Relaxed structures from a DFT study of the bcc W(110) / 7 Cl atoms per nm² / fcc Cu(111) junction

They can include metastable forms and reference structures, such as a clean host or a free molecule. Learned potentials proposed many of the starting structures, and made any amorphous part.

The stack (Cl7Cu93W70), relaxed in r2SCAN under constraints:
170
Lattice="8.8609 0 0 -2.2152 11.2346 0 0 0 35" pbc="T T F"
W 2.215 0 6.5
W 6.646 0 6.5
W 0 1.605 6.5
W 4.43 1.605 6.5
W 2.215 3.21 6.5
W 6.646 3.21 6.5
W 0 4.815 6.5
W 4.43 4.815 6.5
W 2.215 6.42 6.5
W 6.646 6.42 6.5
W 0 8.025 6.5
W 4.43 8.025 6.5
W 2.215 9.63 6.5
W 6.646 9.63 6.5
W 0 0 8.741
W 4.43 0 8.741
W 2.215 1.605 8.741
W 6.646 1.605 8.741
W 0 3.21 8.741
W 4.43 3.21 8.741
W 2.215 4.815 8.741
W 6.646 4.815 8.741
W 0 6.42 8.741
W 4.43 6.42 8.741
W 2.215 8.025 8.741
W 6.646 8.025 8.741
W 0 9.63 8.741
W 4.43 9.63 8.741
W -0.003 1.603 10.975
W 4.43 1.604 10.975
W 2.214 3.214 10.977
W 6.644 3.214 10.978
W -0.001 4.819 10.983
W 4.429 4.821 10.984
W 2.216 6.426 10.995
W 6.644 6.423 10.995
W -0.003 8.025 10.993
W 4.433 8.024 10.998
W 2.216 9.623 10.992
W 6.645 9.626 10.99
W -0.001 11.231 10.98
W 4.429 11.228 10.982
W 0.007 -0.001 13.217
W 4.43 0.001 13.21
W 2.211 1.607 13.194
W 6.653 1.6 13.196
W 0 3.211 13.199
W 4.431 3.211 13.2
W 2.217 4.817 13.22
W 6.65 4.812 13.22
W 0.004 6.421 13.241
W 2.217 8.027 13.244
W -0.003 9.636 13.231
W 4.442 9.621 13.249
W 4.438 6.428 13.26
W 6.65 8.024 13.251
W 6.664 0.013 15.432
W 0.002 1.604 15.432
W 4.443 1.618 15.383
W 2.233 3.194 15.409
W 6.658 3.202 15.396
W 0.001 4.801 15.448
W 0.094 8.045 15.448
W 2.232 9.704 15.446
W 2.204 0.008 15.463
W 4.456 4.793 15.454
W 2.24 6.353 15.486
W 6.708 6.431 15.465
W 4.356 8.029 15.5
W 6.702 9.635 15.474
Cl 6.07 8.032 17.243
Cu 2.155 8.038 17.414
Cu 6.366 1.617 17.493
Cu 1.944 1.688 17.529
Cu -0.238 3.04 17.523
Cu 4.171 3.12 17.497
Cu 1.99 4.513 17.527
Cu 6.291 4.573 17.505
Cu 0.099 6.382 17.453
Cu 8.673 0.188 17.561
Cu 4.076 0.327 17.552
Cu 4.003 6.008 17.618
Cu 0.059 9.856 17.555
Cu 3.894 10.133 17.611
Cl -0.783 4.86 19.13
Cl -0.004 8.07 19.053
Cl 3.302 8.576 19.332
Cu 2.49 0.47 19.607
Cu 6.939 0.463 19.602
Cu 0.34 1.749 19.61
Cu 4.742 1.746 19.566
Cu 6.937 2.885 19.61
Cu 2.532 2.974 19.587
Cu 4.777 4.188 19.633
Cl 6.294 9.95 19.614
Cl 2.202 5.526 19.737
Cl 5.426 6.435 19.707
Cu 2.411 10.586 19.743
Cu 1.055 0.488 21.734
Cu 3.255 1.699 21.678
Cu 7.699 1.712 21.711
Cu 1.043 2.929 21.741
Cu 5.481 2.947 21.714
Cu 5.478 0.474 21.753
Cu 3.273 4.153 21.789
Cu 7.693 4.191 21.771
Cu 1.009 5.449 21.83
Cu 5.47 5.424 21.835
Cu 0.984 7.976 21.808
Cu -1.185 9.213 21.8
Cu 3.209 9.197 21.801
Cu 5.442 10.444 21.8
Cu 1.004 10.468 21.766
Cu -1.174 6.709 21.866
Cu 3.21 6.704 21.878
Cu 5.457 7.93 21.853
Cu 4.019 0.47 23.823
Cu 8.449 0.464 23.816
Cu 1.814 1.704 23.83
Cu 6.236 1.704 23.821
Cu -0.41 2.941 23.822
Cu 4.022 2.93 23.813
Cu 1.799 4.187 23.828
Cu 6.228 4.186 23.827
Cu -0.422 5.432 23.839
Cu 3.998 7.954 23.846
Cu 1.783 9.209 23.837
Cu 6.217 9.197 23.84
Cu -0.426 10.463 23.823
Cu 4.011 10.45 23.825
Cu 4.003 5.434 23.852
Cu 1.774 6.705 23.859
Cu 6.218 6.685 23.867
Cu -0.433 7.963 23.85
Cu 2.56 0.446 25.891
Cu 6.991 0.446 25.891
Cu 0.345 1.694 25.891
Cu 4.776 1.694 25.891
Cu 2.56 2.942 25.891
Cu 6.991 2.942 25.891
Cu 0.345 4.191 25.891
Cu 4.776 4.191 25.891
Cu 2.56 5.439 25.891
Cu 6.991 5.439 25.891
Cu 0.345 6.687 25.891
Cu 4.776 6.687 25.891
Cu 2.56 7.936 25.891
Cu 6.991 7.936 25.891
Cu 0.345 9.184 25.891
Cu 4.776 9.184 25.891
Cu -1.87 10.432 25.891
Cu 2.56 10.432 25.891
Cu 1.112 0.446 27.956
Cu 5.542 0.446 27.956
Cu 3.327 1.694 27.956
Cu 7.758 1.694 27.956
Cu 1.112 2.942 27.956
Cu 5.542 2.942 27.956
Cu 3.327 4.191 27.956
Cu 7.758 4.191 27.956
Cu 1.112 5.439 27.956
Cu 5.542 5.439 27.956
Cu -1.103 6.687 27.956
Cu 3.327 6.687 27.956
Cu 1.112 7.936 27.956
Cu 5.542 7.936 27.956
Cu -1.103 9.184 27.956
Cu 3.327 9.184 27.956
Cu 1.112 10.432 27.956
Cu 5.542 10.432 27.956

The stack (Cl7Cu92W70), relaxed in r2SCAN under constraints:
169
Lattice="8.8609 0 0 -2.2152 11.2346 0 0 0 35" pbc="T T F"
W 2.215 0 6.5
W 6.646 0 6.5
W 0 1.605 6.5
W 4.43 1.605 6.5
W 2.215 3.21 6.5
W 6.646 3.21 6.5
W 0 4.815 6.5
W 4.43 4.815 6.5
W 2.215 6.42 6.5
W 6.646 6.42 6.5
W 0 8.025 6.5
W 4.43 8.025 6.5
W 2.215 9.63 6.5
W 6.646 9.63 6.5
W 0 0 8.741
W 4.43 0 8.741
W 2.215 1.605 8.741
W 6.646 1.605 8.741
W 0 3.21 8.741
W 4.43 3.21 8.741
W 2.215 4.815 8.741
W 6.646 4.815 8.741
W 0 6.42 8.741
W 4.43 6.42 8.741
W 2.215 8.025 8.741
W 6.646 8.025 8.741
W 0 9.63 8.741
W 4.43 9.63 8.741
W 6.648 0 10.986
W -0.004 1.602 10.987
W 4.434 1.605 10.98
W 2.214 3.211 10.976
W 6.645 3.213 10.976
W -0.002 4.814 10.981
W 4.43 4.815 10.98
W 2.217 6.422 10.989
W 6.643 6.424 10.995
W -0.004 8.025 10.988
W 4.434 8.026 10.995
W 2.218 9.626 10.992
W 6.646 9.628 10.995
W 0 11.232 10.981
W 4.428 0.019 13.204
W 2.22 1.615 13.206
W 6.65 1.595 13.232
W -0.003 3.2 13.2
W 4.437 3.221 13.193
W 2.208 4.812 13.217
W 6.651 4.811 13.224
W 0.005 6.402 13.225
W 2.211 8.019 13.214
W -0.001 9.642 13.226
W 4.447 9.629 13.248
W -2.199 11.233 13.24
W 4.428 6.423 13.252
W 6.651 8.026 13.252
W 4.441 1.602 15.426
W 2.221 3.187 15.38
W 6.649 3.22 15.4
W 0.002 4.823 15.445
W 4.436 4.791 15.437
W 0.018 8.002 15.36
W 4.404 8.016 15.396
W 2.281 9.686 15.388
W 2.257 0.007 15.471
W 6.671 0.014 15.47
W 0.017 1.596 15.454
W 2.203 6.389 15.521
W 6.665 6.413 15.509
W 6.634 9.651 15.537
Cl 2.694 8.151 17.237
Cl -0.386 9.569 17.234
Cl 5.92 8.031 17.289
Cu 1.975 1.754 17.532
Cu 6.406 1.787 17.508
Cu 4.201 3.148 17.523
Cu -0.237 3.195 17.518
Cu 1.939 4.557 17.534
Cu 6.438 4.626 17.547
Cu 4.271 0.351 17.564
Cu 8.45 0.382 17.65
Cu -0.205 6.05 17.601
Cu 4.109 5.723 17.765
Cl 0.15 7.506 19.406
Cl 2.198 10.15 19.417
Cl 6.458 10.081 19.537
Cu 3.446 1.834 19.599
Cu 7.884 1.951 19.604
Cu 1.25 3.123 19.582
Cu 5.687 3.162 19.571
Cu 7.884 4.452 19.608
Cu 1.217 0.702 19.688
Cu 5.753 0.736 19.668
Cu 3.437 4.313 19.665
Cu 1.29 5.55 19.697
Cu 5.666 5.584 19.736
Cl 4.226 7.492 19.755
Cu 0.472 1.892 21.737
Cu 4.908 1.89 21.717
Cu 2.699 3.105 21.716
Cu 7.134 3.139 21.698
Cu 0.478 4.364 21.727
Cu 2.682 0.65 21.753
Cu 7.125 0.674 21.76
Cu 4.908 4.353 21.754
Cu 2.692 5.575 21.781
Cu 7.139 5.602 21.764
Cu 0.493 6.876 21.771
Cu 2.721 8.098 21.838
Cu 4.932 9.398 21.842
Cu -1.71 10.611 21.795
Cu 2.706 10.623 21.764
Cu 4.963 6.858 21.856
Cu 7.156 8.1 21.863
Cu 0.501 9.383 21.851
Cu 4.147 0.639 23.81
Cu 8.578 0.64 23.822
Cu 1.925 1.891 23.825
Cu 6.356 1.898 23.82
Cu -0.288 3.128 23.811
Cu 4.143 3.122 23.816
Cu 1.926 4.354 23.826
Cu 6.361 4.36 23.823
Cu -0.273 5.615 23.817
Cu 4.147 5.611 23.835
Cu 1.941 6.858 23.825
Cu 6.379 6.856 23.848
Cu 1.958 9.373 23.835
Cu 6.377 9.374 23.849
Cu -0.277 10.631 23.832
Cu 4.151 10.636 23.819
Cu -0.259 8.113 23.85
Cu 4.166 8.122 23.856
Cu 1.17 0.641 25.886
Cu 5.601 0.641 25.886
Cu 3.386 1.89 25.886
Cu 7.816 1.89 25.886
Cu 1.17 3.138 25.886
Cu 5.601 3.138 25.886
Cu 3.386 4.386 25.886
Cu 7.816 4.386 25.886
Cu 1.17 5.634 25.886
Cu 5.601 5.634 25.886
Cu -1.045 6.883 25.886
Cu 3.386 6.883 25.886
Cu 1.17 8.131 25.886
Cu 5.601 8.131 25.886
Cu -1.045 9.379 25.886
Cu 3.386 9.379 25.886
Cu 1.17 10.628 25.886
Cu 5.601 10.628 25.886
Cu 2.619 0.641 27.951
Cu 7.049 0.641 27.951
Cu 0.404 1.89 27.951
Cu 4.834 1.89 27.951
Cu 2.619 3.138 27.951
Cu 7.049 3.138 27.951
Cu 0.404 4.386 27.951
Cu 4.834 4.386 27.951
Cu 2.619 5.634 27.951
Cu 7.049 5.634 27.951
Cu 0.404 6.883 27.951
Cu 4.834 6.883 27.951
Cu 2.619 8.131 27.951
Cu 7.049 8.131 27.951
Cu 0.404 9.379 27.951
Cu 4.834 9.379 27.951
Cu -1.812 10.628 27.951
Cu 2.619 10.628 27.951

The stack (Cl7Cu92W70), relaxed in r2SCAN under constraints:
169
Lattice="8.8609 0 0 -2.2152 11.2346 0 0 0 35" pbc="T T F"
W 2.215 0 6.5
W 6.646 0 6.5
W 0 1.605 6.5
W 4.43 1.605 6.5
W 2.215 3.21 6.5
W 6.646 3.21 6.5
W 0 4.815 6.5
W 4.43 4.815 6.5
W 2.215 6.42 6.5
W 6.646 6.42 6.5
W 0 8.025 6.5
W 4.43 8.025 6.5
W 2.215 9.63 6.5
W 6.646 9.63 6.5
W 0 0 8.741
W 4.43 0 8.741
W 2.215 1.605 8.741
W 6.646 1.605 8.741
W 0 3.21 8.741
W 4.43 3.21 8.741
W 2.215 4.815 8.741
W 6.646 4.815 8.741
W 0 6.42 8.741
W 4.43 6.42 8.741
W 2.215 8.025 8.741
W 6.646 8.025 8.741
W 0 9.63 8.741
W 4.43 9.63 8.741
W 2.214 0.002 10.976
W 6.648 -0.001 10.981
W -0.002 1.603 10.975
W 4.433 1.603 10.974
W 2.213 3.21 10.98
W 6.648 3.211 10.985
W -0.003 4.813 10.982
W 4.431 4.816 10.983
W 2.217 6.421 10.992
W 6.64 6.421 10.998
W -0.005 8.023 10.991
W 4.435 8.023 10.993
W 2.216 9.626 10.988
W 6.642 9.626 10.991
W 4.425 0.009 13.206
W 8.845 0 13.222
W 2.202 1.6 13.191
W 6.636 1.607 13.199
W -0.007 3.219 13.23
W 4.42 3.205 13.212
W 2.208 4.802 13.217
W 6.629 4.812 13.238
W -0.01 6.414 13.222
W 2.225 8.029 13.213
W -0.01 9.634 13.223
W 4.422 9.627 13.25
W 4.425 6.416 13.262
W 6.628 8.024 13.257
W 0.016 8.038 15.339
W 2.193 0.012 15.432
W -0.026 1.592 15.387
W 4.402 1.619 15.378
W 2.207 3.215 15.444
W 6.623 3.201 15.439
W 2.103 6.391 15.409
W 4.416 11.229 15.448
W -0.018 4.811 15.474
W 4.372 4.808 15.47
W 6.678 6.388 15.481
W 4.379 8.028 15.492
W 6.579 9.644 15.504
W 2.163 9.664 15.469
Cl -1.382 8.041 17.25
Cl 2.63 7.994 17.223
Cl 5.075 6.288 17.292
Cu 0.296 0.228 17.545
Cu 4.756 0.24 17.531
Cu 2.483 1.624 17.519
Cu 6.915 1.628 17.523
Cu 0.276 3.005 17.507
Cu 4.686 3.026 17.522
Cu 7.054 4.394 17.636
Cu 2.292 4.512 17.582
Cu 4.753 10.098 17.665
Cu 0.347 10.22 17.703
Cl 2.675 5.923 19.43
Cl 5.071 8.512 19.448
Cl 7.504 6.006 19.47
Cl 0.685 8.563 19.501
Cu 1.785 0.394 19.645
Cu 6.232 0.396 19.625
Cu 8.444 1.627 19.58
Cu 4.021 1.657 19.575
Cu 1.798 2.885 19.594
Cu 6.207 2.923 19.597
Cu -0.353 4.022 19.689
Cu 4.015 4.083 19.671
Cu 6.269 10.445 19.715
Cu 1.86 10.489 19.723
Cu 3.231 0.421 21.74
Cu 7.663 0.413 21.734
Cu 1.022 1.657 21.7
Cu 5.456 1.652 21.696
Cu 3.227 2.888 21.719
Cu 7.651 2.882 21.721
Cu 5.437 4.125 21.733
Cu 1.017 4.113 21.771
Cu 3.235 5.399 21.765
Cu 7.661 5.397 21.76
Cu 1.027 6.625 21.847
Cu 5.443 6.621 21.838
Cu -1.198 7.908 21.842
Cu 1.025 9.139 21.783
Cu 5.453 9.132 21.773
Cu -1.197 10.416 21.773
Cu 3.242 10.418 21.778
Cu 3.242 7.911 21.851
Cu 0.246 0.422 23.819
Cu 4.676 0.422 23.821
Cu 2.458 1.654 23.808
Cu 6.888 1.651 23.806
Cu 0.239 2.883 23.816
Cu 4.674 2.883 23.808
Cu 2.466 4.139 23.81
Cu 6.892 4.14 23.798
Cu 0.246 5.379 23.82
Cu 4.678 5.377 23.816
Cu 2.476 6.636 23.837
Cu 6.906 6.635 23.834
Cu 0.261 7.898 23.839
Cu 4.694 7.898 23.841
Cu 2.466 9.159 23.827
Cu 6.897 9.156 23.823
Cu 0.254 10.397 23.815
Cu 4.687 10.396 23.815
Cu 1.698 0.413 25.877
Cu 6.128 0.413 25.877
Cu 3.913 1.661 25.877
Cu 8.344 1.661 25.877
Cu 1.698 2.91 25.877
Cu 6.128 2.91 25.877
Cu -0.517 4.158 25.877
Cu 3.913 4.158 25.877
Cu 1.698 5.406 25.877
Cu 6.128 5.406 25.877
Cu -0.517 6.655 25.877
Cu 3.913 6.655 25.877
Cu 1.698 7.903 25.877
Cu 6.128 7.903 25.877
Cu -0.517 9.151 25.877
Cu 3.913 9.151 25.877
Cu 1.698 10.399 25.877
Cu 6.128 10.399 25.877
Cu 3.146 0.413 27.942
Cu 7.577 0.413 27.942
Cu 0.931 1.661 27.942
Cu 5.362 1.661 27.942
Cu 3.146 2.91 27.942
Cu 7.577 2.91 27.942
Cu 0.931 4.158 27.942
Cu 5.362 4.158 27.942
Cu 3.146 5.406 27.942
Cu 7.577 5.406 27.942
Cu 0.931 6.655 27.942
Cu 5.362 6.655 27.942
Cu -1.284 7.903 27.942
Cu 3.146 7.903 27.942
Cu 0.931 9.151 27.942
Cu 5.362 9.151 27.942
Cu -1.284 10.399 27.942
Cu 3.146 10.399 27.942

The stack (Cl7Cu92W70), relaxed in r2SCAN under constraints:
169
Lattice="8.8609 0 0 -2.2152 11.2346 0 0 0 35" pbc="T T F"
W 2.215 0 6.5
W 6.646 0 6.5
W 0 1.605 6.5
W 4.43 1.605 6.5
W 2.215 3.21 6.5
W 6.646 3.21 6.5
W 0 4.815 6.5
W 4.43 4.815 6.5
W 2.215 6.42 6.5
W 6.646 6.42 6.5
W 0 8.025 6.5
W 4.43 8.025 6.5
W 2.215 9.63 6.5
W 6.646 9.63 6.5
W 0 0 8.741
W 4.43 0 8.741
W 2.215 1.605 8.741
W 6.646 1.605 8.741
W 0 3.21 8.741
W 4.43 3.21 8.741
W 2.215 4.815 8.741
W 6.646 4.815 8.741
W 0 6.42 8.741
W 4.43 6.42 8.741
W 2.215 8.025 8.741
W 6.646 8.025 8.741
W 0 9.63 8.741
W 4.43 9.63 8.741
W 0.002 1.601 10.978
W 4.428 1.602 10.978
W 2.215 3.211 10.976
W 6.647 3.212 10.973
W 0.002 4.818 10.981
W 4.429 4.819 10.98
W 2.213 6.426 10.992
W 6.647 6.425 10.989
W -0.002 8.026 10.997
W 4.43 8.026 10.991
W 2.211 9.626 10.996
W 6.647 9.626 10.995
W 0 11.231 10.987
W 4.429 11.229 10.983
W 8.859 0 13.226
W 2.209 1.598 13.211
W 6.641 1.602 13.191
W 0.003 3.217 13.195
W 4.419 3.205 13.196
W 2.213 4.814 13.217
W 6.638 4.812 13.202
W 4.427 6.419 13.228
W 2.213 8.029 13.248
W 6.643 8.03 13.248
W 4.427 9.634 13.237
W 2.206 11.232 13.227
W -0.006 6.43 13.251
W -0.008 9.625 13.266
W 6.641 0.026 15.425
W -0.013 1.601 15.409
W 4.415 1.599 15.419
W 2.21 3.216 15.422
W 6.653 3.215 15.359
W -0.023 4.81 15.421
W 4.44 4.805 15.435
W 6.588 6.426 15.442
W 4.347 8.019 15.448
W 2.211 6.392 15.48
W 0.058 8.03 15.501
W 6.576 9.625 15.491
W 2.195 9.663 15.504
W -0.019 11.232 15.469
Cl 7.233 7.959 17.257
Cu 6.593 4.614 17.448
Cu 0.146 0.248 17.538
Cu 2.306 1.661 17.508
Cu 6.703 1.736 17.451
Cu 0.129 3.114 17.458
Cu 4.5 3.142 17.48
Cu 0.571 6.137 17.539
Cu 4.481 6.243 17.484
Cu 2.44 7.994 17.51
Cu 4.429 9.791 17.481
Cu 4.611 0.303 17.611
Cu 2.459 4.54 17.556
Cu 0.408 10.034 17.675
Cl -0.897 5.39 19.226
Cl 2.964 9.486 19.296
Cl 6.105 10.032 19.265
Cl 2.134 6.162 19.368
Cu 0.708 1.908 19.531
Cu 5.1 1.922 19.534
Cu 2.884 3.092 19.537
Cu 7.292 3.151 19.474
Cu 4.976 4.461 19.516
Cu 2.909 0.593 19.594
Cu 7.298 0.776 19.607
Cl 5.202 6.934 19.617
Cl 0.003 8.634 19.739
Cu 1.422 0.746 21.644
Cu 3.629 1.952 21.617
Cu 8.072 1.992 21.624
Cu 1.406 3.207 21.612
Cu 5.841 3.216 21.592
Cu 5.84 0.739 21.66
Cu 3.624 4.406 21.664
Cu -0.799 4.471 21.654
Cu 1.433 5.698 21.669
Cu 5.825 5.681 21.705
Cu -0.812 6.962 21.743
Cu 3.613 6.95 21.706
Cu 1.404 8.224 21.722
Cu 5.832 8.216 21.744
Cu -0.81 9.505 21.726
Cu 3.599 9.473 21.674
Cu 5.836 10.716 21.682
Cu 1.414 10.756 21.731
Cu -0.037 0.734 23.711
Cu 4.4 0.742 23.734
Cu 2.183 1.982 23.731
Cu 6.612 1.977 23.717
Cu -0.036 3.219 23.708
Cu 4.4 3.205 23.721
Cu 2.175 4.455 23.706
Cu 6.605 4.453 23.708
Cu -0.031 5.708 23.714
Cu 4.376 5.705 23.735
Cu 2.169 6.965 23.719
Cu 6.599 6.952 23.741
Cu 4.374 8.218 23.729
Cu 2.168 9.469 23.734
Cu 6.602 9.464 23.726
Cu -0.051 10.725 23.737
Cu 4.387 10.713 23.714
Cu -0.045 8.215 23.757
Cu 2.939 0.716 25.782
Cu 7.369 0.716 25.782
Cu 0.724 1.964 25.782
Cu 5.154 1.964 25.782
Cu 2.939 3.212 25.782
Cu 7.369 3.212 25.782
Cu 0.724 4.461 25.782
Cu 5.154 4.461 25.782
Cu 2.939 5.709 25.782
Cu 7.369 5.709 25.782
Cu 0.724 6.957 25.782
Cu 5.154 6.957 25.782
Cu -1.492 8.205 25.782
Cu 2.939 8.205 25.782
Cu 0.724 9.454 25.782
Cu 5.154 9.454 25.782
Cu -1.492 10.702 25.782
Cu 2.939 10.702 25.782
Cu 1.49 0.716 27.847
Cu 5.921 0.716 27.847
Cu 3.706 1.964 27.847
Cu 8.136 1.964 27.847
Cu 1.49 3.212 27.847
Cu 5.921 3.212 27.847
Cu -0.725 4.461 27.847
Cu 3.706 4.461 27.847
Cu 1.49 5.709 27.847
Cu 5.921 5.709 27.847
Cu -0.725 6.957 27.847
Cu 3.706 6.957 27.847
Cu 1.49 8.205 27.847
Cu 5.921 8.205 27.847
Cu -0.725 9.454 27.847
Cu 3.706 9.454 27.847
Cu 1.49 10.702 27.847
Cu 5.921 10.702 27.847

The stack (Cl7Cu91W70), relaxed in r2SCAN under constraints:
168
Lattice="8.8609 0 0 -2.2152 11.2346 0 0 0 35" pbc="T T F"
W 2.215 0 6.5
W 6.646 0 6.5
W 0 1.605 6.5
W 4.43 1.605 6.5
W 2.215 3.21 6.5
W 6.646 3.21 6.5
W 0 4.815 6.5
W 4.43 4.815 6.5
W 2.215 6.42 6.5
W 6.646 6.42 6.5
W 0 8.025 6.5
W 4.43 8.025 6.5
W 2.215 9.63 6.5
W 6.646 9.63 6.5
W 0 0 8.741
W 4.43 0 8.741
W 2.215 1.605 8.741
W 6.646 1.605 8.741
W 0 3.21 8.741
W 4.43 3.21 8.741
W 2.215 4.815 8.741
W 6.646 4.815 8.741
W 0 6.42 8.741
W 4.43 6.42 8.741
W 2.215 8.025 8.741
W 6.646 8.025 8.741
W 0 9.63 8.741
W 4.43 9.63 8.741
W 2.215 0 10.987
W 0.001 1.601 10.981
W 4.43 1.602 10.981
W 2.212 3.21 10.978
W 6.649 3.21 10.979
W 0.002 4.816 10.982
W 4.429 4.817 10.979
W 2.214 6.423 10.987
W 6.646 6.424 10.986
W -0.002 8.028 10.994
W 4.432 8.026 10.988
W 2.211 9.627 10.994
W 6.648 9.628 10.997
W 4.43 11.23 10.983
W 4.426 -0.001 13.224
W 2.205 1.598 13.214
W 6.649 1.603 13.202
W 0.006 3.226 13.218
W 4.418 3.204 13.196
W 2.216 4.812 13.215
W 6.635 4.814 13.204
W -0.007 6.426 13.238
W 4.43 6.417 13.222
W 2.217 8.029 13.234
W 6.642 8.028 13.244
W 4.427 9.636 13.237
W 6.644 11.232 13.229
W -0.002 9.621 13.269
W 6.647 0.015 15.43
W -0.014 1.607 15.448
W 4.418 1.593 15.417
W 2.214 3.22 15.427
W 6.65 3.21 15.358
W -0.004 4.846 15.425
W 4.447 4.8 15.443
W 2.206 6.401 15.44
W 6.598 6.43 15.437
W 4.356 8.027 15.434
W 2.198 0.001 15.461
W 0.076 8.017 15.457
W 6.582 9.612 15.497
W 2.199 9.652 15.516
Cl -1.532 7.898 17.248
Cu 6.631 1.707 17.442
Cu 6.447 4.635 17.44
Cu 0.112 0.212 17.542
Cu 2.236 1.661 17.502
Cu 0.043 3.138 17.47
Cu 4.4 3.133 17.48
Cu 2.333 4.599 17.505
Cu 4.408 6.292 17.482
Cu 2.325 7.971 17.5
Cu 4.368 9.757 17.485
Cu 4.544 0.282 17.603
Cu 0.37 9.992 17.639
Cl -0.666 5.062 18.905
Cl 2.199 6.232 19.127
Cl 6.06 9.972 19.233
Cl 2.888 9.475 19.314
Cu 0.632 1.857 19.519
Cu 5.02 1.892 19.517
Cu 2.803 3.093 19.512
Cu 7.183 3.102 19.493
Cu 4.929 4.428 19.522
Cu 2.832 0.567 19.567
Cu 7.222 0.718 19.581
Cl 5.384 6.846 19.561
Cl -0.082 8.416 19.814
Cu 1.358 0.706 21.62
Cu 5.776 0.698 21.638
Cu 3.56 1.917 21.589
Cu 8.006 1.942 21.606
Cu 1.342 3.17 21.587
Cu 5.773 3.175 21.587
Cu -0.856 4.432 21.605
Cu 3.555 4.375 21.635
Cu 1.374 5.648 21.627
Cu 3.543 9.423 21.649
Cu 5.778 5.64 21.667
Cu -0.86 6.918 21.698
Cu 3.545 6.893 21.678
Cu 1.36 8.171 21.705
Cu 5.761 8.166 21.712
Cu -0.869 9.474 21.705
Cu 1.35 10.715 21.698
Cu 5.772 10.67 21.658
Cu -0.099 0.688 23.687
Cu 4.336 0.699 23.704
Cu 2.12 1.94 23.705
Cu 6.55 1.933 23.696
Cu -0.098 3.173 23.681
Cu 4.336 3.163 23.696
Cu 2.113 4.414 23.68
Cu 6.548 4.41 23.676
Cu -0.096 5.665 23.675
Cu 4.324 5.661 23.705
Cu 2.108 6.917 23.694
Cu 6.545 6.909 23.708
Cu -0.106 8.173 23.734
Cu 4.315 8.171 23.7
Cu 2.107 9.425 23.707
Cu 6.54 9.418 23.699
Cu -0.111 10.681 23.71
Cu 4.324 10.668 23.688
Cu 2.879 0.671 25.754
Cu 7.309 0.671 25.754
Cu 0.663 1.919 25.754
Cu 5.094 1.919 25.754
Cu 2.879 3.167 25.754
Cu 7.309 3.167 25.754
Cu 0.663 4.416 25.754
Cu 5.094 4.416 25.754
Cu 2.879 5.664 25.754
Cu 7.309 5.664 25.754
Cu 0.663 6.912 25.754
Cu 5.094 6.912 25.754
Cu -1.552 8.161 25.754
Cu 2.879 8.161 25.754
Cu 0.663 9.409 25.754
Cu 5.094 9.409 25.754
Cu -1.552 10.657 25.754
Cu 2.879 10.657 25.754
Cu 1.43 0.671 27.819
Cu 5.861 0.671 27.819
Cu 3.645 1.919 27.819
Cu 8.076 1.919 27.819
Cu 1.43 3.167 27.819
Cu 5.861 3.167 27.819
Cu -0.785 4.416 27.819
Cu 3.645 4.416 27.819
Cu 1.43 5.664 27.819
Cu 5.861 5.664 27.819
Cu -0.785 6.912 27.819
Cu 3.645 6.912 27.819
Cu 1.43 8.161 27.819
Cu 5.861 8.161 27.819
Cu -0.785 9.409 27.819
Cu 3.645 9.409 27.819
Cu 1.43 10.657 27.819
Cu 5.861 10.657 27.819
